Relaxed point defects in SrSc2O4 (Pnma)

Each is one defect in a periodic cell, named by the atoms that it adds and removes. Nearby atoms may have rearranged, and its site needn't be the most stable one. Unless it was free, the lattice is the bulk crystal's, which may come from another functional.

Sc in place of one O atom (O47Sc25Sr12, charge +5), loosely relaxed in r2SCAN:
84
Lattice="0 -9.5578 0 -9.6962 0 0 0 0 -11.2944" pbc="T T T"
O -8.438 -7.349 -11.123
O -8.486 -3.985 -11.077
O -8.438 -0.619 -11.122
O -5.516 -7.393 -10.738
O -5.517 -0.577 -10.737
O -5.524 -3.986 -10.473
Sc -0.764 -7.164 -10.069
Sc -0.679 -3.985 -10.092
Sc -0.766 -0.804 -10.069
Sc -4.094 -5.537 -10.042
Sc -4.096 -2.427 -10.043
Sc -4.145 -8.762 -9.831
Sr -7.27 -5.594 -9.576
Sr -7.271 -2.382 -9.576
O -2.823 -7.174 -9.498
O -2.801 -3.984 -9.528
O -2.824 -0.794 -9.5
Sr -7.434 -8.771 -8.91
O -0.128 -5.616 -8.881
O -0.127 -2.351 -8.881
O -0.212 -8.763 -8.839
O -5.05 -5.629 -8.17
O -5.051 -2.344 -8.171
O -5.06 -8.766 -8.092
O -7.633 -3.987 -7.495
Sr -2.419 -8.766 -7.35
Sr -2.417 -5.574 -7.382
Sr -2.417 -2.399 -7.385
O -7.654 -7.17 -7.263
O -7.654 -0.799 -7.255
Sc -8.976 -5.559 -6.881
Sc -5.58 -3.986 -6.892
Sc -8.975 -2.412 -6.88
Sc -5.534 -7.13 -6.762
Sc -5.533 -0.844 -6.762
Sc -9.118 -8.763 -6.704
O -0.72 -7.172 -6.47
O -0.684 -3.985 -6.509
O -0.719 -0.799 -6.47
O -3.643 -7.162 -5.871
O -3.668 -3.987 -5.906
O -3.643 -0.81 -5.871
O -5.89 -8.765 -5.391
O -5.906 -5.565 -5.434
O -5.905 -2.408 -5.432
O -8.961 -5.576 -4.814
O -8.961 -2.397 -4.814
O -8.998 -8.763 -4.722
Sc -3.982 -8.764 -4.486
Sc -4.003 -5.532 -4.485
Sc -4.003 -2.44 -4.484
Sc -0.713 -7.132 -4.418
Sc -0.633 -3.986 -4.429
Sc -0.713 -0.84 -4.419
Sr -7.244 -7.166 -4.036
Sr -7.18 -3.987 -3.969
Sr -7.248 -0.806 -4.039
O -1.968 -8.765 -3.762
O -1.981 -5.555 -3.823
O -1.982 -2.416 -3.824
O -4.468 -7.19 -3.181
O -4.588 -3.986 -3.184
O -4.467 -0.78 -3.182
O -9.515 -7.108 -2.459
O -9.516 -0.863 -2.46
O -9.452 -3.986 -2.429
O -6.651 -8.767 -1.954
O -6.83 -5.536 -1.88
O -6.832 -2.435 -1.884
Sr -2.311 -7.07 -1.791
Sr -2.312 -0.901 -1.79
Sr -2.306 -3.985 -1.735
Sc -5.441 -6.872 -1.517
Sc -5.445 -1.098 -1.52
Sc -9.302 -8.764 -1.376
Sc -8.909 -5.544 -1.225
Sc -5.486 -3.982 -1.242
Sc -8.91 -2.426 -1.226
O -4.081 -5.556 -0.842
O -4.081 -2.412 -0.843
O -1.289 -8.764 -0.3
O -1.05 -5.6 -0.219
O -1.048 -2.371 -0.22
Sc -6.938 -8.763 -0.078

Sc in place of one O atom (O47Sc25Sr12, charge -1), loosely relaxed in r2SCAN:
84
Lattice="0 -9.5578 0 -9.6962 0 0 0 0 -11.2944" pbc="T T T"
O -8.522 -3.983 -11.082
O -8.542 -0.689 -11.097
O -8.547 -7.281 -11.018
O -5.677 -7.173 -10.567
O -5.629 -0.849 -10.579
O -5.601 -3.987 -10.477
Sc -4.23 -8.772 -10.098
Sc -0.767 -7.179 -10.118
Sc -4.19 -5.592 -10.069
Sc -0.745 -3.986 -10.128
Sc -4.178 -2.393 -10.073
Sc -0.77 -0.785 -10.116
Sr -7.322 -5.558 -9.58
Sr -7.312 -2.359 -9.579
O -2.851 -7.164 -9.488
O -2.812 -3.997 -9.497
O -2.83 -0.814 -9.501
Sr -7.395 -8.667 -9.036
O -0.187 -5.581 -8.856
O -0.187 -2.374 -8.863
O -0.237 -8.767 -8.813
O -5.106 -8.762 -8.107
O -5.095 -5.591 -8.125
O -5.083 -2.379 -8.123
Sr -2.503 -8.763 -7.478
Sr -2.461 -5.575 -7.454
O -7.682 -3.98 -7.47
Sr -2.458 -2.396 -7.453
O -7.695 -7.144 -7.279
O -7.694 -0.803 -7.344
Sc -9.03 -5.564 -6.896
Sc -5.623 -3.981 -6.881
Sc -9.02 -2.399 -6.903
Sc -9.138 -8.768 -6.787
Sc -5.577 -7.142 -6.8
Sc -5.588 -0.817 -6.822
O -0.769 -7.168 -6.487
O -0.735 -3.979 -6.499
O -0.765 -0.803 -6.484
O -3.689 -7.167 -5.928
O -3.702 -3.985 -5.948
O -3.69 -0.798 -5.936
O -5.955 -8.765 -5.407
O -5.951 -5.556 -5.432
O -5.953 -2.402 -5.438
O -9.004 -8.765 -4.759
O -8.979 -5.571 -4.829
O -8.968 -2.397 -4.835
Sc -4.05 -8.763 -4.496
Sc -4.044 -5.546 -4.502
Sc -4.035 -2.422 -4.515
Sc -0.731 -7.143 -4.417
Sc -0.643 -3.984 -4.416
Sc -0.719 -0.823 -4.417
Sr -7.253 -7.155 -3.964
Sr -7.241 -0.817 -3.959
O -2.013 -5.556 -3.877
Sr -7.193 -3.983 -3.922
O -2.005 -2.411 -3.873
O -2.021 -8.766 -3.836
O -4.574 -7.143 -3.293
O -4.55 -0.824 -3.303
O -4.575 -3.978 -3.239
O -9.607 -7.088 -2.494
O -9.445 -3.994 -2.46
O -9.557 -0.886 -2.504
O -6.818 -5.478 -1.916
O -6.812 -2.45 -1.903
Sr -2.295 -3.998 -1.762
Sr -2.34 -0.819 -1.751
Sr -2.383 -7.156 -1.747
Sc -9.164 -8.75 -1.371
Sc -5.409 -7.02 -1.421
Sc -5.336 -0.999 -1.434
Sc -5.477 -3.999 -1.254
Sc -8.85 -5.622 -1.216
Sc -8.87 -2.394 -1.223
O -4.205 -8.768 -0.902
O -4.037 -5.539 -0.854
O -3.992 -2.472 -0.844
O -1.241 -8.754 -0.222
O -1.08 -5.588 -0.241
O -1.072 -2.393 -0.245
Sc -6.916 -8.829 -0.128

Sc in place of one O atom (O47Sc25Sr12, charge +2, atomic moments summing to 0.9 μB), loosely relaxed in r2SCAN:
84
Lattice="0 -9.5578 0 -9.6962 0 0 0 0 -11.2944" pbc="T T T"
O -8.539 -7.287 -11.122
O -8.52 -3.986 -11.087
O -8.529 -0.685 -11.117
O -5.702 -7.288 -10.584
O -5.681 -0.707 -10.578
O -5.572 -3.986 -10.477
Sc -4.177 -8.763 -10.121
Sc -0.769 -7.179 -10.107
Sc -0.723 -3.984 -10.119
Sc -0.772 -0.791 -10.104
Sc -4.156 -5.552 -10.046
Sc -4.164 -2.408 -10.048
Sr -7.314 -5.594 -9.596
Sr -7.315 -2.382 -9.59
O -2.862 -7.164 -9.54
O -2.836 -3.986 -9.523
O -2.859 -0.807 -9.538
Sr -7.367 -8.76 -8.956
O -0.173 -5.6 -8.877
O -0.174 -2.368 -8.876
O -0.224 -8.763 -8.831
O -5.058 -8.765 -8.108
O -5.073 -5.604 -8.148
O -5.072 -2.371 -8.144
Sr -2.51 -8.764 -7.455
O -7.675 -3.986 -7.488
Sr -2.448 -5.574 -7.415
Sr -2.449 -2.398 -7.416
O -7.683 -7.161 -7.289
O -7.683 -0.808 -7.292
Sc -9.005 -5.563 -6.899
Sc -5.617 -3.986 -6.889
Sc -9.005 -2.406 -6.898
Sc -9.152 -8.764 -6.758
Sc -5.551 -7.149 -6.805
Sc -5.553 -0.823 -6.805
O -0.755 -7.171 -6.491
O -0.719 -3.984 -6.51
O -0.755 -0.798 -6.489
O -3.671 -7.165 -5.907
O -3.7 -3.986 -5.936
O -3.671 -0.805 -5.908
O -5.931 -8.764 -5.411
O -5.945 -5.559 -5.445
O -5.946 -2.411 -5.445
O -8.979 -5.57 -4.833
O -8.977 -2.399 -4.832
O -9.02 -8.764 -4.749
Sc -4.035 -8.764 -4.486
Sc -4.046 -5.54 -4.496
Sc -4.045 -2.429 -4.497
Sc -0.742 -7.132 -4.429
Sc -0.652 -3.985 -4.43
Sc -0.738 -0.837 -4.427
Sr -7.245 -7.151 -4.006
Sr -7.241 -0.817 -4.001
O -2.015 -5.551 -3.86
Sr -7.196 -3.985 -3.942
O -2.013 -2.419 -3.86
O -2.004 -8.763 -3.802
O -4.576 -7.15 -3.276
O -4.573 -0.82 -3.28
O -4.612 -3.984 -3.21
O -9.567 -7.065 -2.506
O -9.443 -3.984 -2.456
O -9.561 -0.898 -2.502
Sr -2.359 -7.134 -1.755
O -6.82 -5.583 -1.848
Sr -2.325 -3.987 -1.756
O -6.819 -2.383 -1.847
Sr -2.353 -0.838 -1.755
Sc -9.305 -8.756 -1.459
Sc -5.337 -7.045 -1.43
Sc -5.324 -0.928 -1.428
Sc -5.522 -3.985 -1.259
Sc -8.898 -5.564 -1.233
Sc -8.897 -2.405 -1.234
O -4.094 -8.763 -0.909
O -4.079 -5.549 -0.831
O -4.068 -2.432 -0.83
O -1.236 -8.765 -0.221
O -1.077 -5.584 -0.237
O -1.072 -2.385 -0.236
Sc -7.073 -8.781 -0.127

Sc in place of one O atom (O47Sc25Sr12, charge +4, atomic moments summing to 0.4 μB), relaxed in r2SCAN:
84
Lattice="0 -9.5578 0 -9.6962 0 0 0 0 -11.2944" pbc="T T T"
O -8.456 -7.343 -11.116
O -8.483 -3.985 -11.078
O -8.456 -0.625 -11.116
O -5.621 -7.346 -10.643
O -5.622 -0.623 -10.644
O -5.529 -3.986 -10.475
Sc -0.746 -7.171 -10.081
Sc -0.68 -3.985 -10.097
Sc -0.746 -0.798 -10.081
Sc -4.111 -5.545 -10.035
Sc -4.11 -2.426 -10.035
Sc -4.143 -8.764 -9.947
Sr -7.275 -5.592 -9.573
Sr -7.275 -2.38 -9.574
O -2.824 -7.173 -9.53
O -2.802 -3.985 -9.531
O -2.824 -0.798 -9.531
Sr -7.399 -8.766 -8.885
O -0.13 -5.613 -8.878
O -0.129 -2.356 -8.877
O -0.207 -8.763 -8.831
O -5.042 -5.617 -8.157
O -5.042 -2.356 -8.157
O -5.037 -8.765 -8.105
O -7.637 -3.987 -7.482
Sr -2.447 -8.765 -7.397
Sr -2.415 -5.575 -7.396
Sr -2.415 -2.397 -7.396
O -7.654 -7.166 -7.253
O -7.654 -0.805 -7.252
Sc -8.976 -5.561 -6.882
Sc -5.579 -3.986 -6.886
Sc -8.976 -2.411 -6.881
Sc -5.523 -7.137 -6.776
Sc -5.523 -0.836 -6.776
Sc -9.128 -8.764 -6.715
O -0.725 -7.17 -6.469
O -0.686 -3.986 -6.505
O -0.725 -0.8 -6.469
O -3.637 -7.164 -5.883
O -3.664 -3.986 -5.915
O -3.637 -0.808 -5.884
O -5.887 -8.764 -5.401
O -5.905 -5.562 -5.436
O -5.905 -2.41 -5.436
O -8.955 -5.573 -4.814
O -8.955 -2.399 -4.814
O -8.996 -8.764 -4.725
Sc -3.984 -8.764 -4.485
Sc -4.003 -5.535 -4.486
Sc -4.004 -2.436 -4.486
Sc -0.711 -7.131 -4.412
Sc -0.628 -3.986 -4.423
Sc -0.711 -0.841 -4.412
Sr -7.228 -7.162 -4.023
Sr -7.171 -3.986 -3.957
Sr -7.228 -0.809 -4.023
O -1.97 -8.764 -3.766
O -1.981 -5.554 -3.83
O -1.981 -2.418 -3.83
O -4.51 -7.167 -3.229
O -4.585 -3.985 -3.189
O -4.51 -0.802 -3.229
O -9.514 -7.1 -2.467
O -9.513 -0.871 -2.467
O -9.43 -3.985 -2.434
O -6.752 -8.765 -1.953
O -6.811 -5.565 -1.856
O -6.811 -2.405 -1.857
Sr -2.319 -7.102 -1.772
Sr -2.319 -0.869 -1.772
Sr -2.301 -3.986 -1.743
Sc -5.385 -6.935 -1.484
Sc -5.386 -1.034 -1.484
Sc -9.264 -8.764 -1.409
Sc -8.894 -5.55 -1.225
Sc -5.498 -3.985 -1.249
Sc -8.894 -2.42 -1.225
O -4.074 -5.562 -0.833
O -4.075 -2.408 -0.833
O -1.217 -8.765 -0.285
O -1.043 -5.596 -0.223
O -1.042 -2.375 -0.223
Sc -6.96 -8.763 -0.063

Sc in place of one O atom (O47Sc25Sr12, charge -2, atomic moments summing to 1 μB), loosely relaxed in r2SCAN:
84
Lattice="0 -9.5578 0 -9.6962 0 0 0 0 -11.2944" pbc="T T T"
O -8.488 -3.984 -11.064
O -8.467 -7.143 -10.969
O -8.466 -0.819 -10.966
O -5.543 -7.175 -10.443
O -5.548 -3.983 -10.443
O -5.543 -0.788 -10.445
Sc -4.143 -8.761 -10.082
Sc -0.698 -7.16 -10.072
Sc -4.153 -5.58 -10.074
Sc -0.696 -3.983 -10.129
Sc -4.153 -2.384 -10.074
Sc -0.697 -0.804 -10.072
O -2.798 -3.982 -9.558
O -2.795 -7.164 -9.535
Sr -7.276 -5.567 -9.529
Sr -7.274 -2.397 -9.526
O -2.795 -0.801 -9.534
Sr -7.265 -8.761 -9.438
O -0.121 -8.759 -8.902
O -0.119 -5.524 -8.903
O -0.121 -2.439 -8.905
O -4.981 -8.762 -8.066
O -5.003 -5.587 -8.087
O -5.003 -2.382 -8.088
Sr -2.459 -8.76 -7.494
Sr -2.488 -5.529 -7.488
O -7.629 -3.986 -7.46
Sr -2.489 -2.439 -7.491
O -7.6 -7.164 -7.425
O -7.599 -0.803 -7.425
Sc -9.05 -8.765 -6.868
Sc -8.999 -5.56 -6.928
Sc -8.997 -2.41 -6.927
Sc -5.591 -7.169 -6.819
O -0.719 -7.111 -6.845
Sc -5.585 -3.984 -6.834
O -0.72 -0.859 -6.846
Sc -5.581 -0.797 -6.818
O -0.756 -3.984 -6.545
O -3.706 -3.984 -5.856
O -3.506 -7.16 -5.773
O -3.51 -0.805 -5.78
O -5.922 -8.76 -5.412
O -5.964 -5.578 -5.435
O -5.962 -2.388 -5.433
Sc -1.241 -6.892 -4.928
O -9.098 -5.582 -4.869
O -9.098 -2.385 -4.871
Sc -1.242 -1.069 -4.931
Sc -4.088 -8.759 -4.376
Sc -4.095 -5.541 -4.401
Sc -0.731 -3.981 -4.399
Sc -4.097 -2.424 -4.4
Sr -7.222 -7.089 -3.916
Sr -7.29 -3.981 -3.92
Sr -7.224 -0.875 -3.919
O -2.155 -8.762 -3.57
O -2.137 -5.473 -3.64
O -2.134 -2.488 -3.643
Sc -0.127 -8.765 -3.543
O -4.681 -7.15 -3.188
O -4.731 -3.981 -3.188
O -4.678 -0.81 -3.188
O -9.439 -3.983 -2.461
O -9.369 -7.195 -2.339
O -9.356 -0.773 -2.338
O -6.81 -8.76 -1.788
O -6.851 -5.565 -1.807
O -6.85 -2.397 -1.805
Sr -2.342 -7.138 -1.69
Sr -2.366 -3.982 -1.675
Sr -2.345 -0.825 -1.691
Sc -5.518 -7.168 -1.247
Sc -8.882 -5.57 -1.18
Sc -5.544 -3.982 -1.242
Sc -8.879 -2.397 -1.176
Sc -5.519 -0.794 -1.247
Sc -8.764 -8.762 -0.976
O -4.087 -8.76 -0.835
O -4.113 -5.572 -0.83
O -4.113 -2.391 -0.831
O -1.059 -8.762 -0.201
O -1.075 -5.583 -0.229
O -1.074 -2.381 -0.229

Sc in place of one Sr atom (O48Sc25Sr11, charge +1), loosely relaxed in r2SCAN:
84
Lattice="0 -9.5578 0 -9.6962 0 0 0 0 -11.2944" pbc="T T T"
O -8.553 -3.984 -11.073
O -8.468 -7.324 -10.952
O -8.467 -0.641 -10.951
O -5.756 -7.333 -10.417
O -5.569 -3.982 -10.448
O -5.755 -0.635 -10.416
Sc -0.77 -7.179 -10.076
Sc -0.739 -3.983 -10.098
Sc -0.768 -0.785 -10.077
Sc -4.191 -8.761 -10.02
Sc -4.166 -5.554 -10.019
Sc -4.167 -2.408 -10.02
Sc -7.315 -8.763 -9.921
O -2.85 -7.161 -9.497
Sr -7.324 -5.577 -9.538
O -2.846 -3.981 -9.52
Sr -7.325 -2.391 -9.538
O -2.849 -0.804 -9.497
O -0.2 -8.759 -8.854
O -0.208 -5.572 -8.853
O -0.21 -2.391 -8.853
O -5.011 -8.763 -8.078
O -5.053 -5.578 -8.11
O -5.053 -2.388 -8.11
O -7.668 -7.188 -7.56
O -7.668 -0.777 -7.56
O -7.68 -3.983 -7.452
Sr -2.46 -8.762 -7.356
Sr -2.468 -5.579 -7.364
Sr -2.468 -2.388 -7.363
Sc -8.961 -8.76 -6.96
Sc -5.62 -7.181 -6.872
Sc -9.01 -5.578 -6.89
Sc -9.008 -2.387 -6.891
Sc -5.62 -0.785 -6.872
Sc -5.615 -3.982 -6.84
O -0.708 -7.161 -6.496
O -0.716 -3.983 -6.486
O -0.707 -0.804 -6.496
O -3.714 -7.166 -5.872
O -3.716 -3.983 -5.874
O -3.714 -0.8 -5.872
O -5.989 -8.761 -5.436
O -5.984 -5.578 -5.428
O -5.984 -2.388 -5.428
O -8.968 -8.762 -4.832
O -8.974 -5.574 -4.81
O -8.973 -2.391 -4.811
Sc -4.087 -8.761 -4.457
Sc -4.083 -2.387 -4.45
Sc -0.675 -7.174 -4.424
Sc -4.083 -5.577 -4.449
Sc -0.69 -3.982 -4.411
Sc -0.676 -0.791 -4.424
Sr -7.223 -7.169 -3.932
Sr -7.218 -3.984 -3.931
Sr -7.222 -0.794 -3.932
O -2.01 -8.761 -3.831
O -2.012 -5.573 -3.82
O -2.012 -2.391 -3.82
O -4.652 -7.17 -3.191
O -4.635 -3.981 -3.171
O -4.652 -0.793 -3.19
O -9.476 -7.158 -2.43
O -9.47 -3.983 -2.433
O -9.476 -0.809 -2.431
O -6.875 -8.761 -1.814
O -6.867 -5.582 -1.795
O -6.867 -2.384 -1.794
Sr -2.381 -7.168 -1.723
Sr -2.389 -3.982 -1.714
Sr -2.38 -0.795 -1.723
Sc -5.537 -7.184 -1.252
Sc -5.537 -0.781 -1.254
Sc -8.959 -8.762 -1.241
Sc -8.916 -5.556 -1.216
Sc -5.548 -3.984 -1.229
Sc -8.917 -2.409 -1.215
O -4.139 -8.76 -0.818
O -4.159 -5.612 -0.787
O -4.159 -2.352 -0.787
O -1.126 -8.761 -0.234
O -1.086 -5.6 -0.231
O -1.087 -2.365 -0.23
